Relaxed structures: P63/mmc BN(0001) on I-42d AgAlS2(110)

15 cells of BN(0001) on 2 of AgAlS2(110), with [5-4-10] along [1-11]; the film is strained by +4.9% and −2.8% in the plane and +0.8% along its normal. The learned potential PET-MAD placed the film on the substrate, for up to three pairs of terminations. DFT then relaxed up to 6 Å on each side of the interface, with the rest of the substrate held and the rest of the film rigid, and the same atoms of each slab alone.

The interface (18 Ag, 18 Al, 90 B, 90 N and 36 S atoms), relaxed in r2SCAN+rVV10:
252
Lattice="6.5342 0 0 -3.0976 12.696 0 0 0 50.4" pbc="T T F"
S 4.639 3.828 6.761
S 3.09 10.176 6.761
S 2.456 0.876 7.425
S 0.907 7.224 7.425
Ag -1.298 5.989 7.742
Ag -2.847 12.337 7.742
Al 2.968 2.999 7.804
Al 1.419 9.347 7.804
Ag 5.514 3.275 9.06
S 1.521 4.042 9.143
Ag 3.965 9.623 9.06
S -0.028 10.39 9.143
Al 1.729 6.293 9.282
Al 0.18 12.641 9.282
S 5.388 0.724 9.532
S 3.84 7.072 9.532
S 2.159 0.625 11.139
S 0.61 6.973 11.139
Al 0.005 0.001 11.325
Ag 2.505 3.14 11.335
Al -1.544 6.349 11.325
Ag 0.956 9.488 11.335
S 4.874 4.096 11.459
S 3.325 10.443 11.459
S 5.634 0.933 13.156
S 4.085 7.281 13.156
Ag 3.267 0 13.334
Al -0.774 3.174 13.334
Ag 1.718 6.348 13.334
Al -2.323 9.522 13.334
S 1.372 3.828 13.512
S -0.176 10.175 13.512
S 4.639 3.828 15.174
S 3.091 10.175 15.174
Ag 0 0 15.352
Al 2.493 3.174 15.352
Ag -1.549 6.348 15.352
Al 0.944 9.522 15.352
S 2.367 0.933 15.53
S 0.818 7.281 15.53
S 1.592 4.107 17.192
S 0.043 10.455 17.192
Al 3.267 0 17.37
Ag -0.774 3.174 17.37
Al 1.718 6.348 17.37
Ag -2.323 9.522 17.37
S 5.414 0.654 17.548
S 3.865 7.002 17.548
S 2.161 0.639 19.235
S 0.605 6.993 19.227
Ag 2.516 3.164 19.381
Al 4.982 6.348 19.385
Ag 0.964 9.521 19.387
Al 3.436 12.694 19.386
S 4.887 4.106 19.585
S 3.339 10.451 19.587
S 5.599 0.95 21.196
S 4.054 7.299 21.2
Al -0.716 3.186 21.438
Al -2.264 9.536 21.443
Ag 3.122 0.244 21.613
S 1.415 3.955 21.574
Ag 1.572 6.596 21.591
S -0.133 10.303 21.584
Al 2.766 2.8 22.911
Al 1.219 9.139 22.913
Ag -1.181 6.176 23.063
Ag -2.741 12.525 23.067
S 4.735 3.743 23.325
S 3.184 10.09 23.332
S 2.38 0.933 23.889
S 0.855 7.264 23.88
N 0.155 0.245 26.918
N 4.305 1.087 26.944
B 5.705 1.37 26.929
N -0.462 2.783 26.934
N 3.684 3.625 26.922
B 5.088 3.906 26.916
B 2.704 4.754 26.944
N -1.085 5.322 26.918
N 3.067 6.167 26.934
B 4.467 6.448 26.924
N -1.707 7.862 26.927
N 2.442 8.705 26.93
B 3.844 8.988 26.92
N 0.059 9.55 26.944
B 1.461 9.83 26.937
N -2.323 10.402 26.921
B -0.921 10.678 26.946
N 1.826 11.243 26.916
B 3.229 11.526 26.915
B 0.844 12.371 26.942
B 1.558 0.523 26.957
N 1.922 1.937 26.991
B 3.323 2.21 26.954
B 0.94 3.059 26.965
N 1.302 4.474 26.957
B 0.318 5.601 26.966
N 0.68 7.013 27.015
B 2.081 7.29 26.959
B -0.303 8.134 26.964
N -0.559 12.091 26.965
B 0.251 0.237 30.219
N 1.653 0.517 30.22
B 4.4 1.086 30.215
N 5.803 1.364 30.215
B 2.017 1.931 30.219
N 3.418 2.212 30.217
B -0.367 2.777 30.215
N 1.034 3.055 30.218
B 3.783 3.625 30.215
N 5.185 3.901 30.214
B 1.396 4.469 30.216
N 2.799 4.75 30.215
B -0.99 5.316 30.218
N 0.413 5.595 30.218
B 3.163 6.164 30.213
N 4.564 6.443 30.213
B 0.777 7.009 30.218
N 2.179 7.287 30.217
B -1.609 7.858 30.215
N -0.206 8.133 30.219
B 2.539 8.702 30.214
N 3.942 8.982 30.215
B 0.155 9.547 30.217
N 1.558 9.829 30.216
B -2.228 10.395 30.217
N -0.826 10.674 30.218
B 1.922 11.242 30.216
N 3.324 11.519 30.215
B -0.462 12.088 30.22
N 0.94 12.367 30.217
N 0.12 0.256 33.485
B 1.522 0.535 33.485
N 4.27 1.102 33.485
B 5.672 1.381 33.485
N 1.885 1.949 33.485
B 3.287 2.228 33.485
N -0.499 2.795 33.485
B 0.903 3.074 33.485
N 3.65 3.642 33.485
B 5.052 3.92 33.485
N 1.266 4.488 33.485
B 2.668 4.767 33.485
N -1.119 5.334 33.485
B 0.283 5.613 33.485
N 3.031 6.181 33.485
B 4.433 6.46 33.485
N 0.646 7.027 33.485
B 2.048 7.306 33.485
N -1.738 7.873 33.485
B -0.336 8.152 33.485
N 2.411 8.72 33.485
B 3.813 8.999 33.485
N 0.027 9.566 33.485
B 1.429 9.845 33.485
N -2.358 10.413 33.485
B -0.956 10.692 33.485
N 1.792 11.259 33.485
B 3.194 11.538 33.485
N -0.593 12.106 33.485
B 0.809 12.384 33.485
B 0.126 0.254 36.746
N 1.528 0.533 36.746
B 4.276 1.1 36.746
N 5.678 1.379 36.746
B 1.891 1.947 36.746
N 3.293 2.225 36.746
B -0.493 2.793 36.746
N 0.908 3.072 36.746
B 3.656 3.64 36.746
N 5.058 3.918 36.746
B 1.272 4.486 36.746
N 2.674 4.765 36.746
B -1.113 5.332 36.746
N 0.289 5.611 36.746
B 3.037 6.179 36.746
N 4.439 6.458 36.746
B 0.652 7.025 36.746
N 2.054 7.304 36.746
B -1.732 7.872 36.746
N -0.33 8.15 36.746
B 2.417 8.718 36.746
N 3.819 8.997 36.746
B 0.033 9.564 36.746
N 1.435 9.843 36.746
B -2.352 10.411 36.746
N -0.95 10.689 36.746
B 1.798 11.257 36.746
N 3.2 11.536 36.746
B -0.587 12.104 36.746
N 0.815 12.382 36.746
N 0.094 0.253 40.122
B 1.496 0.532 40.124
N 4.244 1.1 40.122
B 5.646 1.378 40.124
N 1.859 1.946 40.122
B 3.261 2.224 40.124
N -0.526 2.792 40.122
B 0.877 3.071 40.124
N 3.624 3.639 40.122
B 5.026 3.917 40.124
N 1.239 4.485 40.122
B 2.642 4.764 40.124
N -1.145 5.332 40.122
B 0.257 5.61 40.124
N 3.004 6.178 40.122
B 4.407 6.457 40.124
N 0.62 7.024 40.122
B 2.022 7.303 40.124
N -1.765 7.871 40.122
B -0.362 8.149 40.124
N 2.385 8.717 40.122
B 3.787 8.996 40.124
N 0 9.564 40.122
B 1.403 9.842 40.124
N -2.384 10.41 40.122
B -0.982 10.689 40.124
N 1.765 11.256 40.122
B 3.168 11.535 40.124
N -0.619 12.103 40.122
B 0.783 12.381 40.124
B 0.163 0.237 43.489
N 1.564 0.516 43.49
B 4.312 1.084 43.489
N 5.713 1.363 43.49
B 1.928 1.93 43.489
N 3.329 2.209 43.49
B -0.457 2.776 43.489
N 0.944 3.056 43.49
B 3.693 3.623 43.489
N 5.094 3.902 43.49
B 1.308 4.469 43.489
N 2.709 4.749 43.49
B -1.077 5.316 43.489
N 0.325 5.595 43.49
B 3.073 6.162 43.489
N 4.474 6.441 43.49
B 0.689 7.009 43.489
N 2.09 7.288 43.49
B -1.696 7.855 43.489
N -0.295 8.134 43.49
B 2.454 8.701 43.489
N 3.855 8.98 43.49
B 0.069 9.548 43.489
N 1.47 9.827 43.49
B -2.316 10.394 43.489
N -0.914 10.673 43.49
B 1.834 11.24 43.489
N 3.235 11.52 43.49
B -0.55 12.087 43.489
N 0.851 12.366 43.49

The strained slab of P63/mmc BN(0001) alone (90 B and 90 N atoms), relaxed in r2SCAN+rVV10:
180
Lattice="6.5342 0 0 -3.0976 12.696 0 0 0 30.24" pbc="T T F"
N 0.198 0.244 6.747
B 1.6 0.523 6.748
N 4.347 1.091 6.747
B 5.749 1.369 6.748
N 1.963 1.937 6.747
B 3.364 2.216 6.748
N -0.422 2.783 6.747
B 0.98 3.062 6.748
N 3.728 3.63 6.747
B 5.13 3.909 6.748
N 1.343 4.476 6.747
B 2.745 4.755 6.748
N -1.042 5.323 6.747
B 0.36 5.601 6.748
N 3.108 6.169 6.747
B 4.51 6.448 6.748
N 0.723 7.015 6.747
B 2.125 7.294 6.748
N -1.661 7.862 6.747
B -0.259 8.141 6.748
N 2.489 8.708 6.747
B 3.891 8.987 6.748
N 0.104 9.555 6.747
B 1.506 9.833 6.748
N -2.28 10.401 6.747
B -0.879 10.68 6.748
N 1.869 11.247 6.747
B 3.271 11.526 6.748
N -0.515 12.094 6.747
B 0.886 12.373 6.748
B 0.237 0.245 10.106
N 1.639 0.524 10.106
B 4.386 1.091 10.106
N 5.788 1.371 10.106
B 2.002 1.938 10.106
N 3.404 2.217 10.106
B -0.383 2.785 10.106
N 1.019 3.063 10.106
B 3.767 3.631 10.106
N 5.169 3.91 10.106
B 1.382 4.477 10.106
N 2.784 4.756 10.106
B -1.002 5.324 10.106
N 0.4 5.603 10.106
B 3.148 6.17 10.106
N 4.55 6.449 10.106
B 0.763 7.017 10.106
N 2.165 7.295 10.106
B -1.622 7.863 10.106
N -0.22 8.142 10.106
B 2.528 8.709 10.106
N 3.93 8.988 10.106
B 0.143 9.556 10.106
N 1.546 9.835 10.106
B -2.241 10.402 10.106
N -0.839 10.681 10.106
B 1.908 11.249 10.106
N 3.31 11.527 10.106
B -0.476 12.095 10.106
N 0.926 12.374 10.106
N 0.208 0.253 13.487
B 1.61 0.532 13.487
N 4.358 1.1 13.487
B 5.76 1.379 13.487
N 1.973 1.946 13.487
B 3.375 2.225 13.487
N -0.411 2.793 13.487
B 0.99 3.071 13.487
N 3.738 3.639 13.487
B 5.14 3.918 13.487
N 1.354 4.485 13.487
B 2.756 4.764 13.487
N -1.031 5.332 13.487
B 0.371 5.611 13.487
N 3.119 6.178 13.487
B 4.521 6.457 13.487
N 0.734 7.025 13.487
B 2.136 7.303 13.487
N -1.65 7.871 13.487
B -0.249 8.15 13.487
N 2.499 8.717 13.487
B 3.901 8.996 13.487
N 0.115 9.564 13.487
B 1.517 9.843 13.487
N -2.27 10.41 13.487
B -0.868 10.689 13.487
N 1.88 11.257 13.487
B 3.281 11.535 13.487
N -0.505 12.103 13.487
B 0.897 12.382 13.487
B 0.214 0.252 16.749
N 1.616 0.53 16.749
B 4.364 1.098 16.749
N 5.766 1.377 16.749
B 1.979 1.944 16.749
N 3.381 2.223 16.749
B -0.406 2.791 16.749
N 0.996 3.069 16.749
B 3.744 3.637 16.749
N 5.146 3.916 16.749
B 1.359 4.484 16.749
N 2.761 4.762 16.749
B -1.025 5.33 16.749
N 0.377 5.609 16.749
B 3.125 6.176 16.749
N 4.526 6.455 16.749
B 0.74 7.023 16.749
N 2.142 7.301 16.749
B -1.645 7.869 16.749
N -0.243 8.148 16.749
B 2.505 8.716 16.749
N 3.907 8.994 16.749
B 0.12 9.562 16.749
N 1.522 9.841 16.749
B -2.264 10.408 16.749
N -0.862 10.687 16.749
B 1.885 11.255 16.749
N 3.287 11.533 16.749
B -0.499 12.101 16.749
N 0.903 12.38 16.749
N 0.182 0.251 20.125
B 1.584 0.529 20.126
N 4.331 1.097 20.125
B 5.734 1.376 20.126
N 1.947 1.944 20.125
B 3.349 2.222 20.126
N -0.438 2.79 20.125
B 0.965 3.068 20.126
N 3.712 3.636 20.125
B 5.114 3.915 20.126
N 1.327 4.483 20.125
B 2.729 4.761 20.126
N -1.057 5.329 20.125
B 0.345 5.608 20.126
N 3.092 6.176 20.125
B 4.495 6.454 20.126
N 0.708 7.022 20.125
B 2.11 7.3 20.126
N -1.677 7.868 20.125
B -0.274 8.147 20.126
N 2.473 8.715 20.125
B 3.875 8.993 20.126
N 0.088 9.561 20.125
B 1.491 9.84 20.126
N -2.296 10.408 20.125
B -0.894 10.686 20.126
N 1.853 11.254 20.125
B 3.256 11.532 20.126
N -0.531 12.1 20.125
B 0.871 12.379 20.126
B 0.25 0.235 23.492
N 1.652 0.514 23.493
B 4.4 1.081 23.492
N 5.801 1.36 23.493
B 2.015 1.928 23.492
N 3.417 2.207 23.493
B -0.369 2.774 23.492
N 1.032 3.053 23.493
B 3.78 3.62 23.492
N 5.182 3.9 23.493
B 1.396 4.467 23.492
N 2.797 4.746 23.493
B -0.989 5.313 23.492
N 0.413 5.592 23.493
B 3.161 6.16 23.492
N 4.562 6.439 23.493
B 0.776 7.006 23.492
N 2.178 7.285 23.493
B -1.608 7.852 23.492
N -0.207 8.132 23.493
B 2.541 8.699 23.492
N 3.943 8.978 23.493
B 0.157 9.545 23.492
N 1.558 9.824 23.493
B -2.228 10.392 23.492
N -0.827 10.671 23.493
B 1.922 11.238 23.492
N 3.323 11.517 23.493
B -0.463 12.084 23.492
N 0.938 12.364 23.493
